Relaxed structures: Pnma Cs2S(100) on I-42d ZnGeP2(100)

1 cell of Cs2S(100) on 1 of ZnGeP2(100), with [010] along [010]; the film is strained by +2.6% and +1.5% in the plane and −2.5% along its normal. The learned potential PET-MAD placed the film on the substrate, for up to three pairs of terminations. DFT then relaxed up to 6 Å on each side of the interface, with the rest of the substrate held and the rest of the film rigid, and the same atoms of each slab alone.

The interface (20 Cs, 18 Ge, 36 P, 10 S and 18 Zn atoms), relaxed in r2SCAN+rVV10:
102
Lattice="5.4322 0 0 0 10.6814 0 0 0 60.48" pbc="T T F"
Ge 4.986 7.401 7.526
Zn 5.43 2.688 8.898
P 1.627 1.213 9.078
P 3.853 4.242 9.249
P 4.692 8.706 9.382
P 0.865 7.118 9.46
Zn 0.168 0.053 10.556
Ge 2.648 2.666 10.581
Ge 5.326 5.349 10.721
Zn 2.79 7.998 10.66
P 4.062 1.312 11.921
P 1.331 4.012 11.986
P 1.41 9.368 12.036
P 4.026 6.644 12.126
Zn 5.408 2.644 13.336
Ge 2.75 0.024 13.361
Zn 2.656 5.292 13.412
Ge 0.008 8.023 13.364
P 1.381 1.335 14.73
P 1.335 6.676 14.73
P 4.074 9.346 14.707
P 4.074 4.005 14.753
Zn 0 0 16.088
Ge 2.716 2.67 16.088
Ge 0 5.341 16.088
Zn 2.716 8.011 16.088
P 4.051 1.335 17.446
P 1.358 4.005 17.423
P 4.097 6.676 17.446
P 1.358 9.346 17.469
Ge 2.716 0 18.804
Zn 0 2.67 18.804
Zn 2.716 5.341 18.804
Ge 0 8.011 18.804
P 4.074 9.346 20.139
P 1.381 1.335 20.162
P 4.074 4.005 20.185
P 1.335 6.676 20.162
Zn 0 0 21.52
Ge 2.716 2.67 21.52
Ge 0 5.341 21.52
Zn 2.716 8.011 21.52
P 4.051 1.335 22.878
P 1.358 4.005 22.855
P 4.097 6.676 22.878
P 1.358 9.346 22.901
Ge 2.716 0 24.236
Zn 0 2.67 24.236
Zn 2.716 5.341 24.236
Ge 0 8.011 24.236
P 1.381 1.335 25.594
P 4.074 4.005 25.617
P 1.335 6.676 25.594
P 4.074 9.346 25.571
Zn 2.689 8.028 26.888
Zn 5.376 0.053 26.982
Ge 2.739 2.657 26.964
Ge 0.018 5.325 26.967
P 4.05 6.703 28.223
P 1.328 9.321 28.241
P 1.429 4.001 28.338
P 4.022 1.374 28.422
Ge 5.386 8.017 29.565
Zn 2.893 5.339 29.723
Ge 2.596 10.626 29.664
Zn 0.151 2.61 29.769
P 0.915 6.262 30.918
P 3.918 9.165 30.938
P 4.831 4.665 31.053
P 1.425 1.225 31.171
Zn 4.931 0.279 32.113
Ge 4.943 6.233 32.898
Cs 2.477 3.478 33.181
Cs 1.694 8.932 33.207
S 4.427 0.551 34.392
S 0.897 5.839 34.866
Cs 4.001 7.983 35.755
Cs 4.412 3.456 36.493
Cs 1.628 0.289 36.611
Cs 1.537 6.234 38.185
S 1.571 2.876 38.864
S 4.289 8.216 39.035
Cs 4.285 0.906 39.753
Cs 4.287 5.199 40.824
Cs 1.572 8.933 41.204
Cs 1.569 2.547 42.276
S 1.569 5.918 42.998
S 4.282 0.579 43.167
Cs 4.287 7.889 43.888
Cs 4.284 3.595 44.957
Cs 1.568 10.541 45.338
Cs 1.57 6.246 46.407
S 1.571 2.876 47.126
S 4.289 8.216 47.296
Cs 4.288 0.891 47.928
Cs 4.293 5.258 49.168
Cs 1.58 8.956 49.64
Cs 1.57 2.373 50.518
S 4.282 0.598 51.325
S 1.563 5.858 51.575
Cs 4.292 8.158 52.573
Cs 4.287 3.872 52.951

The strained slab of Pnma Cs2S(100) alone (20 Cs and 10 S atoms), relaxed in r2SCAN+rVV10:
30
Lattice="5.4322 0 0 0 10.6814 0 0 0 33.6" pbc="T T F"
Cs 1.56 9.2 7.002
Cs 1.563 2.808 7.399
S 4.281 0.509 8.3
S 1.553 5.951 8.556
Cs 4.272 7.719 9.364
Cs 4.291 3.614 10.265
Cs 1.568 10.589 10.744
Cs 1.575 6.234 11.935
S 1.575 2.869 12.578
S 4.294 8.208 12.748
Cs 4.289 0.898 13.467
Cs 4.292 5.192 14.538
Cs 1.576 8.926 14.918
Cs 1.573 2.54 15.989
S 1.574 5.91 16.711
S 4.286 0.571 16.88
Cs 4.292 7.881 17.601
Cs 4.289 3.588 18.67
Cs 1.572 10.534 19.051
Cs 1.575 6.239 20.121
S 1.575 2.869 20.839
S 4.294 8.208 21.01
Cs 4.292 0.883 21.642
Cs 4.297 5.25 22.881
Cs 1.584 8.949 23.354
Cs 1.575 2.365 24.231
S 4.287 0.591 25.038
S 1.568 5.851 25.288
Cs 4.296 8.151 26.287
Cs 4.292 3.864 26.665

The interface (20 Cs, 18 Ge, 36 P, 10 S and 18 Zn atoms), relaxed in r2SCAN+rVV10:
102
Lattice="5.4322 0 0 0 10.6814 0 0 0 60.48" pbc="T T F"
Ge 4.986 7.401 7.015
Zn 5.43 2.688 8.386
P 1.627 1.213 8.567
P 3.853 4.242 8.737
P 0.865 7.118 8.948
P 4.692 8.706 8.87
Zn 0.168 0.053 10.044
Ge 2.648 2.666 10.069
Zn 2.79 7.998 10.148
Ge 5.326 5.349 10.209
P 4.062 1.312 11.409
P 1.331 4.012 11.475
P 1.41 9.368 11.524
P 4.026 6.644 11.614
Ge 2.75 0.024 12.849
Zn 5.408 2.644 12.824
Zn 2.656 5.292 12.9
Ge 0.008 8.023 12.852
P 1.381 1.335 14.218
P 4.074 4.005 14.241
P 1.335 6.676 14.218
P 4.074 9.346 14.195
Zn 0 0 15.576
Ge 2.716 2.67 15.576
Ge 0 5.341 15.576
Zn 2.716 8.011 15.576
P 4.051 1.335 16.934
P 1.358 4.005 16.911
P 4.097 6.676 16.934
P 1.358 9.346 16.957
Ge 2.716 0 18.292
Zn 0 2.67 18.292
Zn 2.716 5.341 18.292
Ge 0 8.011 18.292
P 4.074 9.346 19.627
P 1.381 1.335 19.65
P 4.074 4.005 19.673
P 1.335 6.676 19.65
Zn 0 0 21.008
Ge 2.716 2.67 21.008
Ge 0 5.341 21.008
Zn 2.716 8.011 21.008
P 1.358 4.005 22.344
P 4.051 1.335 22.366
P 4.097 6.676 22.366
P 1.358 9.346 22.389
Ge 2.716 0 23.724
Zn 0 2.67 23.724
Zn 2.716 5.341 23.724
Ge 0 8.011 23.724
P 1.381 1.335 25.082
P 4.074 4.005 25.105
P 1.335 6.676 25.082
P 4.074 9.346 25.06
Ge 2.733 2.667 26.442
Zn 2.671 8.048 26.397
Zn 5.393 0.035 26.457
Ge 0.008 5.33 26.453
P 4.016 6.684 27.707
P 1.433 4.014 27.798
P 1.283 9.309 27.797
P 4.064 1.384 27.873
Ge 5.345 7.923 29.117
Ge 2.631 10.664 29.127
Zn 2.834 5.349 29.25
Zn 0.124 2.729 29.263
P 0.894 6.194 30.45
P 4.74 4.649 30.526
P 3.826 9.127 30.486
Zn 5.344 0.059 30.608
P 1.611 1.44 30.647
Ge 5.067 5.949 32.57
Cs 3.832 2.453 33.141
Cs 1.401 9.079 33.22
S 0.861 4.919 34.235
S 3.945 10.164 35.185
Cs 3.639 6.834 35.628
Cs 3.819 2.297 36.87
Cs 1.13 9.494 37.185
Cs 1.053 5.126 38.092
S 1.083 1.72 38.966
S 3.801 7.06 39.137
Cs 3.796 10.431 39.855
Cs 3.799 4.043 40.926
Cs 1.084 7.777 41.306
Cs 1.081 1.391 42.378
S 1.081 4.762 43.099
S 3.793 10.104 43.269
Cs 3.799 6.733 43.99
Cs 3.796 2.439 45.059
Cs 1.08 9.385 45.44
Cs 1.082 5.09 46.509
S 1.083 1.72 47.228
S 3.801 7.06 47.398
Cs 3.802 10.404 48.189
Cs 3.801 4.009 49.048
Cs 1.086 7.843 49.514
Cs 1.087 1.551 50.78
S 1.077 4.891 51.087
S 3.791 9.862 51.617
Cs 3.795 6.207 52.413
Cs 1.078 9.374 53.458

The strained slab of Pnma Cs2S(100) alone (20 Cs and 10 S atoms), relaxed in r2SCAN+rVV10:
30
Lattice="5.4322 0 0 0 10.6814 0 0 0 33.6" pbc="T T F"
Cs 3.78 3.916 6.61
Cs 1.067 0.871 7.574
S 1.064 4.467 8.346
S 3.784 10.203 8.823
Cs 3.784 6.854 9.225
Cs 3.788 2.455 10.479
Cs 1.068 9.358 10.908
Cs 1.073 5.066 11.798
S 1.071 1.711 12.583
S 3.79 7.05 12.754
Cs 3.785 10.422 13.472
Cs 3.788 4.034 14.543
Cs 1.073 7.768 14.923
Cs 1.069 1.382 15.995
S 1.07 4.753 16.717
S 3.782 10.095 16.886
Cs 3.788 6.723 17.607
Cs 3.785 2.43 18.676
Cs 1.068 9.376 19.057
Cs 1.071 5.081 20.126
S 1.071 1.711 20.845
S 3.79 7.05 21.015
Cs 3.791 10.395 21.807
Cs 3.789 4 22.666
Cs 1.075 7.833 23.132
Cs 1.075 1.542 24.397
S 1.066 4.882 24.704
S 3.78 9.852 25.235
Cs 3.784 6.197 26.03
Cs 1.067 9.364 27.075

The interface (20 Cs, 18 Ge, 36 P, 10 S and 18 Zn atoms), relaxed in r2SCAN+rVV10:
102
Lattice="5.4322 0 0 0 10.6814 0 0 0 61.44" pbc="T T F"
P 0.943 2.16 6.937
P 4.784 3.75 7.029
Ge 2.767 2.897 8.351
Ge 0.439 5.463 8.398
Zn 0.286 0.52 8.465
Zn 2.168 7.295 8.659
P 4.154 6.573 9.637
P 1.314 9.345 9.578
P 3.925 1.32 9.656
P 1.47 4.04 9.907
Zn 5.408 2.621 11.026
Ge 5.351 8.049 10.98
Ge 2.682 10.638 11.028
Zn 2.788 5.4 11.177
P 1.363 1.303 12.407
P 1.297 6.748 12.4
P 4.054 9.352 12.379
P 4.106 3.991 12.453
Zn 0 0 13.766
Ge 2.716 2.67 13.766
Ge 0 5.341 13.766
Zn 2.716 8.011 13.766
P 4.051 1.335 15.124
P 1.358 4.005 15.101
P 4.097 6.676 15.124
P 1.358 9.346 15.147
Ge 2.716 0 16.482
Zn 0 2.67 16.482
Zn 2.716 5.341 16.482
Ge 0 8.011 16.482
P 1.381 1.335 17.84
P 1.335 6.676 17.84
P 4.074 9.346 17.817
P 4.074 4.005 17.863
Zn 0 0 19.198
Ge 2.716 2.67 19.198
Ge 0 5.341 19.198
Zn 2.716 8.011 19.198
P 1.358 4.005 20.533
P 4.051 1.335 20.556
P 4.097 6.676 20.556
P 1.358 9.346 20.579
Ge 2.716 0 21.914
Zn 0 2.67 21.914
Zn 2.716 5.341 21.914
Ge 0 8.011 21.914
P 4.074 9.346 23.249
P 1.381 1.335 23.272
P 4.074 4.005 23.295
P 1.335 6.676 23.272
Zn 0 0 24.63
Ge 2.716 2.67 24.63
Ge 0 5.341 24.63
Zn 2.716 8.011 24.63
P 4.068 1.311 25.998
P 1.327 3.99 25.951
P 4.13 6.738 26.006
P 1.373 9.344 26.015
Zn 2.632 5.404 27.243
Zn 0.006 2.651 27.375
Ge 0.075 8.044 27.417
Ge 2.741 10.636 27.358
P 3.97 4.059 28.533
P 1.492 1.326 28.709
P 1.26 6.579 28.78
P 4.102 9.349 28.812
Zn 3.243 7.325 29.712
Zn 5.141 0.5 29.883
Ge 2.686 2.839 30.029
Ge 4.999 5.488 30.042
P 0.714 3.687 31.332
P 4.54 2.118 31.453
Cs 3.496 5.006 33.776
Cs 0.834 1.917 34.808
S 0.803 5.51 35.763
S 3.556 0.551 36.245
Cs 3.538 7.862 36.493
Cs 3.547 3.558 37.723
Cs 0.832 10.409 38.211
Cs 0.83 6.139 39.139
S 0.829 2.778 39.909
S 3.547 8.118 40.079
Cs 3.543 0.808 40.798
Cs 3.545 5.101 41.869
Cs 0.83 8.835 42.249
Cs 0.827 2.45 43.321
S 0.827 5.82 44.042
S 3.539 0.481 44.212
Cs 3.545 7.791 44.932
Cs 3.542 3.498 46.002
Cs 0.826 10.443 46.382
Cs 0.828 6.149 47.452
S 0.829 2.778 48.17
S 3.547 8.118 48.341
Cs 3.548 0.78 49.132
Cs 3.547 5.067 49.991
Cs 0.832 8.901 50.457
Cs 0.833 2.609 51.722
S 0.824 5.949 52.03
S 3.537 0.238 52.56
Cs 3.541 7.265 53.356
Cs 0.824 10.432 54.401
